Relaxed structures from a DFT study of Zr on Ti's site in TiN (Fm-3m)

They can include metastable forms and reference structures, such as a clean host or a free molecule. Learned potentials proposed many of the starting structures, and made any amorphous part.

A periodic cell (N64Ti63Zr), relaxed in PBEsol:
128
Lattice="0 8.4076 8.4076 8.4076 0 8.4076 8.4076 8.4076 0" pbc="T T T"
N 2.101 2.104 2.103
Ti 4.204 2.103 2.1
N 4.202 4.205 2.103
Ti 6.306 4.207 2.103
N 6.302 6.306 2.103
Ti 8.403 6.281 2.128
Ti 6.279 8.407 2.13
Ti 10.532 8.407 2.13
N 8.405 8.409 2.17
Ti 4.199 0.003 4.203
Ti 2.102 2.104 4.203
N 4.202 2.105 4.203
Ti 6.301 2.104 4.203
Ti 0 4.204 4.203
N 2.101 4.205 4.203
Ti 4.199 4.204 4.203
N 6.302 4.205 4.203
Ti 8.408 4.204 4.203
Ti 2.102 6.306 4.203
N 4.202 6.306 4.203
Ti 6.301 6.306 4.204
N 8.405 6.306 4.213
Ti 10.509 6.306 4.203
N 6.302 8.409 4.213
Ti 8.408 8.41 4.212
N 10.509 8.409 4.213
N 8.405 10.512 4.213
Ti 6.279 0 6.277
Ti 4.204 2.102 6.306
N 6.302 2.105 6.304
Ti 8.403 2.13 6.279
Ti 2.098 4.207 6.304
N 4.202 4.205 6.304
Ti 6.305 4.206 6.304
N 8.405 4.215 6.304
Ti 10.506 4.206 6.304
N 2.101 6.306 6.304
Ti 4.204 6.308 6.306
N 6.303 6.307 6.305
Ti 8.403 6.309 6.307
N 10.508 6.307 6.305
Ti 12.612 6.308 6.306
N 4.211 8.409 6.304
Ti 6.306 8.408 6.305
N 8.405 8.409 6.314
Ti 10.505 8.408 6.305
N 12.6 8.409 6.304
Ti 4.204 10.51 6.306
N 6.303 10.511 6.305
Ti 8.403 10.51 6.307
N 10.508 10.511 6.305
N 8.405 12.603 6.304
Zr 8.407 0.002 8.407
Ti 6.275 2.131 8.407
Ti 10.536 2.131 8.407
N 8.405 2.171 8.407
N 6.302 4.215 8.407
Ti 8.408 4.213 8.407
N 10.509 4.215 8.407
Ti 12.607 4.204 8.407
Ti 2.129 6.279 8.407
N 4.211 6.306 8.407
Ti 6.302 6.307 8.407
N 8.406 6.316 8.407
Ti 10.509 6.307 8.407
N 12.6 6.306 8.407
Ti 14.682 6.279 8.407
N 2.168 8.409 8.407
Ti 4.209 8.41 8.407
N 6.313 8.409 8.407
Ti 8.408 8.411 8.407
N 10.499 8.409 8.407
Ti 12.599 8.411 8.407
N 14.643 8.409 8.407
N 4.211 10.512 8.407
Ti 6.302 10.511 8.407
N 8.405 10.502 8.407
Ti 10.509 10.511 8.407
N 12.6 10.513 8.407
N 6.302 12.604 8.407
Ti 8.408 12.603 8.407
N 10.509 12.603 8.407
Ti 12.607 12.612 8.407
N 8.405 14.646 8.407
Ti 8.403 2.13 10.534
Ti 6.305 4.206 10.51
N 8.405 4.215 10.51
Ti 10.506 4.206 10.51
Ti 4.204 6.308 10.508
N 6.303 6.307 10.509
Ti 8.403 6.309 10.508
N 10.508 6.307 10.509
Ti 12.612 6.308 10.508
N 4.211 8.409 10.51
Ti 6.306 8.408 10.509
N 8.406 8.409 10.5
Ti 10.505 8.408 10.51
N 12.6 8.409 10.511
N 6.303 10.511 10.509
Ti 8.403 10.509 10.507
N 10.508 10.512 10.509
Ti 12.612 10.51 10.508
N 14.71 10.512 10.51
N 8.405 12.603 10.51
Ti 10.505 12.615 10.51
N 12.609 12.613 10.51
N 10.509 14.713 10.51
N 8.406 6.306 12.601
N 6.302 8.409 12.601
Ti 8.408 8.411 12.602
N 10.509 8.409 12.601
Ti 12.607 8.411 12.611
N 8.405 10.513 12.602
Ti 10.509 10.512 12.611
N 12.609 10.512 12.611
Ti 14.709 10.512 12.611
N 10.509 12.613 12.611
Ti 12.607 12.612 12.611
N 14.71 12.613 12.611
N 12.609 14.713 12.611
Ti 14.709 14.714 12.611
N 8.405 8.409 14.645
Ti 10.533 8.408 14.685
N 10.508 10.512 14.712
N 12.609 12.613 14.711
Ti 14.713 12.614 14.711
N 14.71 14.713 14.712
Ti 16.81 14.689 14.686
